Relaxed structures from a DFT study of Ru on Al's site at the antiphase boundary on (112) in RuAl (Pm-3m)

They can include metastable forms and reference structures, such as a clean host or a free molecule. Learned potentials proposed many of the starting structures, and made any amorphous part.

A guest at one site (Al79Ru81), relaxed in r2SCAN:
160
Lattice="8.4377 0 0 0 10.334 0 0 -1.3438 24.4593" pbc="T T T"
Al 2.109 1.092 0.571
Al 6.329 1.092 0.571
Ru 2.11 3.676 0.573
Ru 6.328 3.676 0.573
Al 2.11 6.259 0.571
Al 6.328 6.259 0.571
Ru 2.11 8.842 0.574
Ru 6.328 8.842 0.574
Ru 0 1.938 1.787
Ru 4.219 1.938 1.787
Al 0 4.522 1.784
Al 4.219 4.523 1.785
Ru 0 7.103 1.789
Ru 4.219 7.105 1.789
Al 0 9.689 1.786
Al 4.219 9.689 1.785
Ru 2.109 0.201 3.002
Ru 6.328 0.201 3.002
Al 2.109 2.785 3.003
Al 6.328 2.785 3.003
Ru 2.108 5.367 3.004
Ru 6.33 5.367 3.004
Al 2.109 7.953 3.004
Al 6.328 7.953 3.004
Al 0 1.055 4.219
Al 4.219 1.053 4.217
Ru 0 3.636 4.215
Ru 4.219 3.634 4.216
Al 0 6.223 4.222
Al 4.219 6.218 4.22
Ru 0 8.806 4.218
Ru 4.219 8.802 4.217
Ru 2.11 1.908 5.432
Ru 6.327 1.908 5.432
Al 2.11 4.484 5.442
Al 6.328 4.484 5.442
Ru 2.11 7.071 5.435
Ru 6.327 7.071 5.435
Al 2.107 9.657 5.436
Al 6.33 9.657 5.436
Ru 4.219 0.176 6.644
Ru 0 5.332 6.646
Ru 4.219 5.331 6.644
Ru 0 0.184 6.652
Al 0 2.747 6.662
Al 4.219 2.748 6.667
Al 0 7.913 6.652
Al 4.219 7.912 6.655
Al 2.108 1.006 7.865
Al 6.329 1.006 7.865
Ru 2.101 3.584 7.878
Ru 6.337 3.584 7.878
Al 2.11 6.161 7.869
Al 6.328 6.161 7.869
Ru 2.114 8.761 7.858
Ru 6.324 8.761 7.858
Al 0 4.424 9.045
Al 4.219 4.437 9.04
Al 0 9.582 9.014
Al 4.219 9.599 9.028
Ru 4.219 1.841 9.131
Ru 0 6.994 9.101
Ru 4.219 7.004 9.101
Ru 0 1.809 9.193
Al 2.117 7.807 10.207
Al 6.32 7.807 10.207
Al 2.115 2.645 10.253
Al 6.322 2.645 10.253
Ru 2.071 0.04 10.391
Ru 6.367 0.04 10.391
Ru 2.107 5.224 10.412
Ru 6.331 5.224 10.412
Al 4.219 0.945 11.466
Al 0 6.075 11.464
Al 4.219 6.136 11.453
Ru 0 8.656 11.474
Ru 4.219 8.731 11.513
Ru 0 3.493 11.575
Ru 4.219 3.57 11.552
Ru 0 0.893 11.704
Ru 2.103 4.211 12.843
Ru 6.335 4.211 12.843
Ru 2.087 9.448 12.806
Ru 6.35 9.448 12.806
Al 2.101 6.854 12.912
Al 6.337 6.854 12.912
Al 2.081 1.672 12.959
Al 6.356 1.672 12.959
Ru 0 2.55 14.049
Ru 4.219 2.514 13.977
Ru 0 7.7 13.958
Ru 4.219 7.697 13.954
Al 0 -0.064 14.178
Al 4.219 -0.079 14.159
Al 0 5.1 14.17
Al 4.219 5.09 14.158
Ru 2.115 0.741 15.293
Ru 6.323 0.741 15.293
Ru 2.114 5.913 15.26
Ru 6.324 5.913 15.26
Al 2.108 8.487 15.327
Al 6.33 8.487 15.327
Al 2.115 3.318 15.355
Al 6.323 3.318 15.355
Al 0 1.574 16.537
Al 4.219 1.577 16.52
Ru 0 4.159 16.532
Ru 4.219 4.154 16.529
Al 0 6.748 16.5
Al 4.219 6.745 16.506
Ru 0 9.313 16.527
Ru 4.219 9.31 16.52
Al 2.11 -0.166 17.731
Al 6.328 -0.166 17.731
Ru 2.111 2.415 17.749
Ru 6.327 2.415 17.749
Al 2.111 5.008 17.723
Al 6.327 5.008 17.723
Ru 2.107 7.578 17.738
Ru 6.33 7.578 17.738
Ru 0 0.676 18.961
Ru 4.219 0.674 18.956
Al 0 3.262 18.955
Al 4.219 3.262 18.955
Ru 0 5.847 18.953
Ru 4.219 5.846 18.952
Al 0 8.428 18.953
Al 4.219 8.427 18.951
Ru 2.109 -1.052 20.172
Ru 6.329 -1.052 20.172
Al 2.11 1.531 20.171
Al 6.327 1.531 20.171
Ru 2.109 4.119 20.17
Ru 6.329 4.119 20.17
Al 2.11 6.7 20.167
Al 6.328 6.7 20.167
Al 0 -0.202 21.389
Al 4.219 -0.203 21.385
Ru 0 2.384 21.387
Ru 4.219 2.382 21.386
Al 0 4.966 21.385
Al 4.219 4.965 21.384
Ru 0 7.549 21.387
Ru 4.219 7.548 21.386
Ru 2.11 0.645 22.601
Ru 6.328 0.645 22.601
Al 2.109 3.229 22.603
Al 6.328 3.229 22.603
Ru 2.109 5.813 22.599
Ru 6.329 5.813 22.599
Al 2.109 8.395 22.604
Al 6.328 8.395 22.604
Ru 0 -1.095 23.816
Ru 4.219 -1.094 23.815
Al 0 1.489 23.817
Al 4.219 1.49 23.817
Ru 0 4.073 23.815
Ru 4.219 4.074 23.814
Al 0 6.656 23.819
Al 4.219 6.656 23.817

A guest at one site (Al79Ru81, net moment 1.3 μB), relaxed in r2SCAN:
160
Lattice="8.4377 0 0 0 10.334 0 0 -1.3438 24.4593" pbc="T T T"
Al 2.109 1.097 0.574
Al 6.328 1.097 0.571
Ru 2.109 3.682 0.576
Ru 6.328 3.681 0.575
Al 2.109 6.264 0.576
Al 6.328 6.265 0.574
Ru 2.109 8.847 0.576
Ru 6.328 8.848 0.576
Ru 0 1.957 1.791
Ru 4.219 1.957 1.791
Al 0 4.541 1.79
Al 4.219 4.541 1.79
Ru 0.001 7.124 1.792
Ru 4.218 7.124 1.792
Al 0 9.708 1.79
Al 4.219 9.708 1.79
Ru 2.109 0.233 3.012
Ru 6.328 0.232 3.006
Al 2.109 2.815 3.01
Al 6.328 2.816 3.01
Ru 2.109 5.397 3.014
Ru 6.328 5.4 3.009
Al 2.109 7.982 3.013
Al 6.328 7.982 3.012
Al -0.001 1.096 4.224
Al 4.22 1.096 4.224
Ru 0.002 3.677 4.226
Ru 4.217 3.677 4.226
Al 0 6.26 4.229
Al 4.219 6.26 4.229
Ru 0.001 8.844 4.227
Ru 4.218 8.844 4.227
Ru 2.109 1.964 5.445
Ru 6.328 1.96 5.443
Al 6.328 4.546 5.447
Ru 2.109 7.125 5.449
Ru 6.328 7.122 5.447
Al 2.109 9.706 5.447
Al 6.328 9.709 5.439
Al 2.109 4.536 5.465
Ru 4.22 0.238 6.654
Ru 8.436 0.238 6.654
Al 0.014 2.82 6.665
Al 4.205 2.82 6.665
Ru 0.007 5.398 6.663
Ru 4.211 5.398 6.663
Al 0.005 7.978 6.671
Al 4.214 7.978 6.671
Al 2.109 1.079 7.876
Al 6.328 1.061 7.878
Ru 6.328 3.654 7.863
Al 2.109 6.236 7.896
Al 6.328 6.239 7.893
Ru 2.109 8.84 7.888
Ru 6.328 8.828 7.865
Ru 2.109 3.644 7.983
Al 4.232 9.695 9.043
Al 8.424 9.695 9.043
Ru 0.003 1.938 9.095
Ru 4.216 1.938 9.095
Al 4.237 4.539 9.058
Al 8.419 4.539 9.058
Ru 0.003 7.112 9.129
Ru 4.216 7.112 9.129
Al 6.328 2.731 10.214
Al 6.328 7.909 10.245
Al 2.109 7.883 10.258
Ru 2.109 0.142 10.409
Ru 6.328 0.166 10.442
Ru 2.109 2.697 10.51
Ru 2.109 5.303 10.46
Ru 6.328 5.332 10.456
Al 0.003 1.103 11.446
Al 4.216 1.103 11.446
Ru 4.292 3.679 11.524
Ru 8.365 3.679 11.524
Al 0.001 6.255 11.462
Al 4.217 6.255 11.462
Ru 4.221 8.859 11.54
Ru 8.436 8.859 11.54
Ru 2.109 4.039 12.829
Ru 2.109 9.255 12.805
Ru 6.328 9.267 12.832
Al 6.328 1.537 12.935
Ru 6.328 4.138 12.886
Al 2.109 6.629 12.95
Al 6.328 6.706 12.94
Al 2.109 1.504 12.961
Ru 4.226 2.437 13.938
Ru 8.431 2.437 13.938
Ru 0.01 7.61 13.931
Ru 4.209 7.61 13.931
Al 0.003 -0.143 14.134
Al 4.216 -0.143 14.134
Al 0.04 5.018 14.119
Al 4.179 5.018 14.119
Ru 2.109 0.635 15.27
Ru 6.328 0.63 15.262
Al 2.109 3.222 15.332
Al 6.328 3.205 15.343
Ru 2.109 5.825 15.293
Ru 6.328 5.794 15.253
Al 2.109 8.389 15.328
Al 6.328 8.376 15.33
Al 4.221 1.506 16.492
Al 8.435 1.506 16.492
Ru 0.001 4.08 16.514
Ru 4.218 4.08 16.514
Al 4.228 6.673 16.49
Al 8.428 6.673 16.49
Ru 0.001 9.242 16.514
Ru 4.218 9.242 16.514
Al 2.109 -0.233 17.721
Al 6.328 -0.235 17.718
Ru 2.109 2.344 17.73
Ru 6.328 2.341 17.736
Al 2.109 4.93 17.726
Al 6.328 4.934 17.715
Ru 2.109 7.513 17.737
Ru 6.328 7.511 17.734
Ru -0.001 0.625 18.943
Ru 4.219 0.625 18.943
Al 0.001 3.209 18.941
Al 4.218 3.209 18.941
Ru 0 5.793 18.942
Ru 4.219 5.793 18.942
Al 0.001 8.376 18.943
Al 4.218 8.376 18.943
Ru 2.109 -1.093 20.166
Ru 6.328 -1.095 20.164
Al 2.109 1.489 20.162
Al 6.328 1.487 20.164
Ru 2.109 4.073 20.166
Ru 6.328 4.073 20.162
Al 2.109 6.655 20.165
Al 6.328 6.654 20.164
Al 0 -0.232 21.379
Al 4.219 -0.232 21.379
Ru 0 2.351 21.379
Ru 4.219 2.351 21.379
Al 0 4.935 21.379
Al 4.219 4.935 21.379
Ru 0 7.518 21.379
Ru 4.219 7.518 21.379
Ru 2.109 0.623 22.597
Ru 6.328 0.625 22.597
Al 2.109 3.207 22.601
Al 6.328 3.208 22.6
Ru 2.109 5.791 22.598
Ru 6.328 5.792 22.598
Al 2.109 8.373 22.602
Al 6.328 8.374 22.601
Ru 0.001 -1.1 23.813
Ru 4.218 -1.1 23.813
Al 0.001 1.483 23.815
Al 4.218 1.483 23.815
Ru 0 4.067 23.814
Ru 4.219 4.067 23.814
Al 0 6.65 23.816
Al 4.219 6.65 23.816

A guest at one site (Al79Ru81, net moment 2.4 μB), relaxed in r2SCAN:
160
Lattice="8.4377 0 0 0 10.334 0 0 -1.3438 24.4593" pbc="T T T"
Al 2.11 1.099 0.573
Al 6.328 1.099 0.573
Ru 2.109 3.681 0.574
Ru 6.329 3.681 0.574
Al 2.111 6.266 0.571
Al 6.326 6.266 0.571
Ru 2.109 8.851 0.574
Ru 6.328 8.851 0.574
Ru 0 1.967 1.79
Ru 4.219 1.963 1.79
Al 0 4.55 1.788
Al 4.219 4.547 1.784
Ru 0 7.135 1.777
Ru 4.219 7.131 1.793
Al 0 9.718 1.789
Al 4.219 9.715 1.789
Ru 2.11 0.242 3.01
Ru 6.327 0.242 3.01
Al 2.107 2.825 3.013
Al 6.331 2.825 3.013
Ru 2.113 5.409 3.004
Ru 6.324 5.409 3.004
Al 2.108 7.991 3.011
Al 6.33 7.991 3.011
Al 0 1.111 4.221
Al 4.219 1.109 4.227
Ru 0 3.702 4.227
Ru 4.219 3.691 4.215
Al 0 6.289 4.191
Al 4.219 6.277 4.235
Ru 0 8.866 4.223
Ru 4.219 8.855 4.223
Ru 2.107 1.974 5.449
Ru 6.331 1.974 5.449
Al 2.115 4.556 5.437
Al 6.323 4.556 5.437
Ru 2.1 7.132 5.447
Ru 6.338 7.132 5.447
Al 2.111 9.72 5.45
Al 6.327 9.72 5.45
Al 4.219 2.814 6.636
Ru 4.219 0.249 6.66
Ru 0 0.265 6.66
Al 0 2.832 6.655
Ru 0 5.434 6.651
Ru 4.219 5.403 6.663
Al 0 8.017 6.664
Al 4.219 7.996 6.667
Al 2.115 1.091 7.896
Al 6.322 1.091 7.896
Ru 2.104 3.694 7.88
Ru 6.334 3.694 7.88
Al 2.126 6.277 7.896
Al 6.312 6.277 7.896
Ru 2.106 8.858 7.883
Ru 6.332 8.858 7.883
Ru 0 4.565 9.044
Ru 0 1.964 9.118
Ru 4.219 1.997 9.114
Al 4.219 4.572 9.061
Ru 0 7.145 9.129
Ru 4.219 7.146 9.137
Al 0 9.734 9.054
Al 4.219 9.74 9.059
Al 2.105 2.76 10.27
Al 6.332 2.76 10.27
Al 2.114 7.935 10.262
Al 6.323 7.935 10.262
Ru 2.107 0.186 10.458
Ru 6.331 0.186 10.458
Ru 2.121 5.355 10.467
Ru 6.316 5.355 10.467
Al 4.219 1.131 11.446
Al 0 1.109 11.46
Al 0 6.278 11.462
Al 4.219 6.316 11.473
Ru 0 8.865 11.547
Ru 0 3.707 11.566
Ru 4.219 3.727 11.56
Ru 4.219 8.888 11.556
Ru 2.111 4.049 12.847
Ru 6.327 4.049 12.847
Ru 2.107 9.224 12.839
Ru 6.33 9.224 12.839
Al 2.108 1.472 12.946
Al 6.33 1.472 12.946
Al 2.109 6.641 12.943
Al 6.329 6.641 12.943
Ru 0 2.399 13.946
Ru 4.219 2.41 13.929
Ru 0 7.573 13.929
Ru 4.219 7.58 13.934
Al 0 -0.176 14.14
Al 4.219 -0.169 14.136
Al 0 4.987 14.143
Al 4.219 4.999 14.142
Ru 2.111 0.604 15.269
Ru 6.326 0.604 15.269
Al 2.11 3.182 15.338
Al 6.327 3.182 15.338
Ru 2.109 5.771 15.265
Ru 6.328 5.771 15.265
Al 2.109 8.35 15.333
Al 6.329 8.35 15.333
Al 0 1.478 16.496
Al 4.219 1.481 16.495
Ru 0 4.051 16.52
Ru 4.219 4.052 16.518
Al 0 6.647 16.492
Al 4.219 6.648 16.494
Ru 0 9.217 16.517
Ru 4.219 9.219 16.517
Al 2.109 -0.258 17.721
Al 6.329 -0.258 17.721
Ru 2.109 2.32 17.735
Ru 6.329 2.32 17.735
Al 2.11 4.909 17.72
Al 6.327 4.909 17.72
Ru 2.109 7.487 17.733
Ru 6.329 7.487 17.733
Ru 0 0.605 18.945
Ru 4.219 0.605 18.945
Al 0 3.188 18.945
Al 4.219 3.188 18.944
Ru 0 5.773 18.944
Ru 4.219 5.773 18.944
Al 0 8.356 18.943
Al 4.219 8.355 18.943
Ru 2.11 -1.108 20.164
Ru 6.328 -1.108 20.164
Al 2.109 1.474 20.165
Al 6.328 1.474 20.165
Ru 2.109 4.059 20.165
Ru 6.328 4.059 20.165
Al 2.109 6.64 20.164
Al 6.328 6.64 20.164
Al 0 -0.243 21.379
Al 4.219 -0.244 21.38
Ru 0 2.34 21.38
Ru 4.219 2.34 21.379
Al 0 4.925 21.379
Al 4.219 4.924 21.378
Ru 0 7.508 21.377
Ru 4.219 7.507 21.379
Ru 2.11 0.617 22.597
Ru 6.328 0.617 22.597
Al 2.109 3.201 22.6
Al 6.329 3.201 22.6
Ru 2.111 5.785 22.596
Ru 6.327 5.785 22.596
Al 2.109 8.368 22.599
Al 6.329 8.368 22.599
Ru 0 -1.103 23.813
Ru 4.219 -1.103 23.813
Al 0 1.481 23.814
Al 4.219 1.481 23.814
Ru 0 4.065 23.813
Ru 4.219 4.064 23.811
Al 4.219 6.648 23.816
Al 0 6.651 23.808

A guest at one site (Al79Ru81, net moment 2.7 μB), relaxed in r2SCAN:
160
Lattice="8.4377 0 0 0 10.334 0 0 -1.3438 24.4593" pbc="T T T"
Al 2.114 1.092 0.57
Al 6.324 1.092 0.57
Ru 2.116 3.68 0.569
Ru 6.322 3.68 0.569
Al 2.116 6.268 0.571
Al 6.322 6.268 0.571
Ru 2.106 8.845 0.58
Ru 6.332 8.845 0.58
Ru 0 1.957 1.793
Ru 4.219 1.971 1.778
Ru 0 4.547 1.793
Al 4.219 4.547 1.79
Ru 0 7.136 1.793
Ru 4.219 7.123 1.807
Al 0 9.714 1.79
Al 4.219 9.715 1.79
Ru 2.106 0.247 3.008
Ru 6.332 0.247 3.008
Al 2.116 2.824 3.014
Al 6.322 2.824 3.014
Ru 2.117 5.413 3.018
Ru 6.321 5.413 3.018
Al 2.114 8 3.015
Al 6.323 8 3.015
Al 0 1.1 4.232
Al 4.219 1.117 4.226
Ru 0 3.684 4.241
Ru 4.219 3.707 4.225
Al 0 6.273 4.23
Ru 0 8.85 4.224
Ru 4.219 8.868 4.23
Al 4.219 6.299 4.258
Ru 2.103 1.98 5.448
Ru 6.335 1.98 5.448
Ru 2.104 7.142 5.448
Ru 6.333 7.142 5.448
Al 2.107 9.73 5.446
Al 6.33 9.73 5.446
Al 2.114 4.56 5.456
Al 6.324 4.56 5.456
Ru 0 0.254 6.662
Ru 4.219 0.261 6.658
Al 0 2.823 6.703
Al 4.219 2.836 6.667
Ru 0 5.418 6.656
Ru 4.219 5.425 6.668
Al 0 8.004 6.677
Al 4.219 8.003 6.672
Al 2.11 1.099 7.899
Al 6.328 1.099 7.899
Ru 2.112 3.695 7.881
Ru 6.326 3.695 7.881
Al 2.107 6.267 7.899
Al 6.33 6.267 7.899
Ru 2.11 8.861 7.875
Ru 6.328 8.861 7.875
Ru 0 1.967 9.136
Ru 4.219 1.971 9.127
Al 0 4.559 9.06
Al 4.219 4.561 9.064
Ru 0 7.136 9.127
Ru 4.219 7.139 9.127
Al 0 9.724 9.059
Al 4.219 9.728 9.057
Al 2.111 2.751 10.255
Al 6.327 2.751 10.255
Al 2.11 7.918 10.253
Al 6.328 7.918 10.253
Ru 2.109 0.17 10.46
Ru 6.328 0.17 10.46
Ru 2.109 5.338 10.46
Ru 6.329 5.338 10.46
Al 0 1.097 11.459
Al 4.219 1.103 11.452
Al 0 6.266 11.454
Al 4.219 6.27 11.452
Ru 0 3.686 11.555
Ru 4.219 3.691 11.556
Ru 0 8.856 11.554
Ru 4.219 8.858 11.556
Ru 2.109 4.061 12.839
Ru 6.329 4.061 12.839
Ru 2.109 9.228 12.837
Ru 6.328 9.228 12.837
Al 2.11 1.482 12.941
Al 6.327 1.482 12.941
Al 2.109 6.649 12.939
Al 6.329 6.649 12.939
Ru 0 2.412 13.935
Ru 4.219 2.414 13.934
Ru 0 7.581 13.932
Ru 4.219 7.58 13.934
Al 0 -0.168 14.14
Al 4.219 -0.168 14.139
Al 0 4.999 14.139
Al 4.219 5 14.138
Ru 2.11 0.612 15.267
Ru 6.328 0.612 15.267
Al 2.108 3.19 15.333
Al 6.329 3.19 15.333
Ru 2.11 5.779 15.265
Ru 6.327 5.779 15.265
Al 2.109 8.357 15.332
Al 6.329 8.357 15.332
Al 0 1.484 16.492
Al 4.219 1.483 16.492
Ru 0 4.057 16.516
Ru 4.219 4.055 16.513
Al 0 6.655 16.485
Al 4.219 6.65 16.492
Ru 0 9.223 16.515
Ru 4.219 9.221 16.516
Al 2.11 -0.253 17.719
Al 6.328 -0.253 17.719
Ru 2.109 2.324 17.732
Ru 6.329 2.324 17.732
Al 2.112 4.914 17.716
Al 6.326 4.914 17.716
Ru 2.11 7.492 17.732
Ru 6.328 7.492 17.732
Ru 0 0.61 18.941
Ru 4.219 0.609 18.943
Al 0 3.193 18.944
Al 4.219 3.192 18.937
Ru 0 5.78 18.929
Ru 4.219 5.777 18.943
Al 0 8.362 18.942
Al 4.219 8.358 18.944
Ru 2.11 -1.105 20.163
Ru 6.327 -1.105 20.163
Al 2.106 1.477 20.164
Al 6.332 1.477 20.164
Ru 2.113 4.063 20.157
Ru 6.325 4.063 20.157
Al 2.109 6.643 20.162
Al 6.329 6.643 20.162
Al 0 4.94 21.346
Al 0 -0.239 21.375
Al 4.219 -0.241 21.38
Ru 4.219 2.342 21.367
Ru 0 2.352 21.383
Al 4.219 4.926 21.385
Ru 0 7.517 21.376
Ru 4.219 7.508 21.379
Ru 2.105 0.62 22.597
Ru 6.332 0.62 22.597
Al 2.115 3.202 22.59
Al 6.323 3.202 22.59
Ru 2.102 5.781 22.595
Ru 6.335 5.781 22.595
Al 2.108 8.367 22.603
Al 6.33 8.367 22.603
Ru 0 -1.097 23.817
Ru 4.219 -1.114 23.811
Al 0 1.482 23.813
Al 4.219 1.457 23.784
Ru 4.219 4.048 23.817
Ru 0 4.07 23.8
Al 4.219 6.64 23.817
Al 0 6.656 23.811

A guest at one site (Al79Ru81, net moment 2.7 μB), relaxed in r2SCAN:
160
Lattice="8.4377 0 0 0 10.334 0 0 -1.3438 24.4593" pbc="T T T"
Ru 2.109 1.103 0.576
Al 6.328 1.1 0.574
Ru 2.109 3.691 0.576
Ru 6.328 3.676 0.591
Al 2.109 6.269 0.574
Al 6.328 6.268 0.574
Ru 2.109 8.847 0.576
Ru 6.328 8.859 0.562
Ru 4.226 1.969 1.799
Ru 8.43 1.969 1.799
Al 4.223 4.556 1.794
Al 8.433 4.556 1.794
Ru 0.003 7.137 1.79
Ru 4.216 7.137 1.79
Al 4.225 9.714 1.793
Al 8.431 9.714 1.793
Ru 2.109 0.237 3.025
Ru 6.328 0.259 3.008
Al 2.109 2.824 3.014
Al 6.328 2.85 3.044
Ru 2.109 5.403 3.009
Ru 6.328 5.421 3.014
Al 2.109 7.985 3.016
Al 6.328 8.001 3.011
Al 4.225 1.108 4.236
Al 8.432 1.108 4.236
Ru 0.005 3.688 4.228
Ru 4.214 3.688 4.228
Al 0.001 6.277 4.225
Al 4.217 6.277 4.225
Ru 0.007 8.861 4.228
Ru 4.212 8.861 4.228
Ru 2.109 1.966 5.444
Al 6.328 4.559 5.447
Ru 6.328 7.143 5.448
Al 6.328 9.726 5.442
Ru 6.328 1.975 5.459
Al 2.109 4.558 5.453
Ru 2.109 7.135 5.451
Al 2.109 9.712 5.48
Ru 4.222 0.258 6.664
Ru 8.435 0.258 6.664
Al 0.004 2.836 6.672
Al 4.215 2.836 6.672
Ru 4.22 5.426 6.659
Ru 8.436 5.426 6.659
Al 0.001 8.004 6.673
Al 4.218 8.004 6.673
Al 2.109 1.098 7.899
Al 6.328 1.099 7.904
Ru 2.109 3.693 7.877
Ru 6.328 3.696 7.875
Al 2.109 6.264 7.899
Al 6.328 6.268 7.899
Ru 2.109 8.858 7.888
Ru 6.328 8.862 7.875
Ru 0 1.972 9.127
Ru 4.219 1.972 9.127
Al 4.22 4.56 9.059
Al 8.437 4.56 9.059
Ru 0.001 7.137 9.127
Ru 4.218 7.137 9.127
Al 4.22 9.727 9.061
Al 8.436 9.727 9.061
Al 2.109 2.75 10.253
Al 6.328 2.752 10.253
Al 2.109 7.915 10.26
Al 6.328 7.918 10.252
Ru 2.109 0.17 10.458
Ru 6.328 0.17 10.46
Ru 2.109 5.337 10.459
Ru 6.328 5.338 10.459
Al 0.001 1.101 11.453
Al 4.218 1.101 11.453
Al 0 6.268 11.453
Al 4.219 6.268 11.453
Ru 0 3.69 11.554
Ru 4.219 3.69 11.554
Ru 0 8.856 11.554
Ru 4.219 8.856 11.554
Ru 2.109 4.061 12.836
Ru 6.328 4.061 12.837
Ru 2.109 9.227 12.837
Ru 6.328 9.228 12.838
Al 2.109 1.482 12.939
Al 6.328 1.483 12.937
Al 2.109 6.649 12.939
Al 6.328 6.65 12.939
Ru -0.001 2.413 13.933
Ru 4.219 2.413 13.933
Ru 0 7.58 13.933
Ru 4.219 7.58 13.933
Al 0.001 -0.168 14.138
Al 4.218 -0.168 14.138
Al 0 4.999 14.138
Al 4.219 4.999 14.138
Ru 2.109 0.613 15.265
Ru 6.328 0.612 15.263
Al 2.109 3.193 15.327
Al 6.328 3.19 15.333
Ru 2.109 5.779 15.264
Ru 6.328 5.779 15.265
Al 2.109 8.357 15.332
Al 6.328 8.356 15.332
Al 4.22 1.484 16.489
Al 8.436 1.484 16.489
Ru 0 4.056 16.514
Ru 4.218 4.056 16.514
Al -0.001 6.651 16.491
Al 4.22 6.651 16.491
Ru 0 9.222 16.514
Ru 4.219 9.222 16.514
Al 2.109 -0.252 17.718
Al 6.328 -0.252 17.713
Ru 2.109 2.328 17.72
Ru 6.328 2.326 17.733
Al 2.109 4.916 17.717
Al 6.328 4.914 17.719
Ru 2.109 7.492 17.73
Ru 6.328 7.492 17.733
Ru 4.222 0.61 18.937
Ru 8.435 0.61 18.937
Al 0.001 3.192 18.943
Al 4.218 3.192 18.943
Ru 4.22 5.777 18.943
Ru 8.437 5.777 18.943
Al 0.004 8.359 18.944
Al 4.215 8.359 18.944
Al 2.109 1.49 20.132
Ru 2.109 -1.096 20.167
Ru 6.328 -1.105 20.152
Al 6.328 1.476 20.169
Ru 2.109 4.07 20.16
Ru 6.328 4.06 20.163
Al 2.109 6.646 20.159
Al 6.328 6.644 20.164
Al 4.224 -0.241 21.37
Al 8.432 -0.241 21.37
Ru 0.007 2.337 21.378
Ru 4.212 2.337 21.378
Al 0.002 4.923 21.382
Al 4.217 4.923 21.382
Ru 0.004 7.51 21.379
Ru 4.215 7.51 21.379
Ru 2.109 0.624 22.584
Ru 6.328 0.602 22.6
Al 2.109 3.21 22.595
Al 6.328 3.193 22.602
Ru 2.109 5.792 22.6
Ru 6.328 5.774 22.595
Al 6.328 8.345 22.569
Al 2.109 8.37 22.596
Ru 4.225 -1.106 23.808
Ru 8.432 -1.106 23.808
Al 4.225 1.483 23.814
Al 8.432 1.483 23.814
Ru 0.003 4.06 23.818
Ru 4.216 4.06 23.818
Al 4.223 6.641 23.813
Al 8.433 6.641 23.813
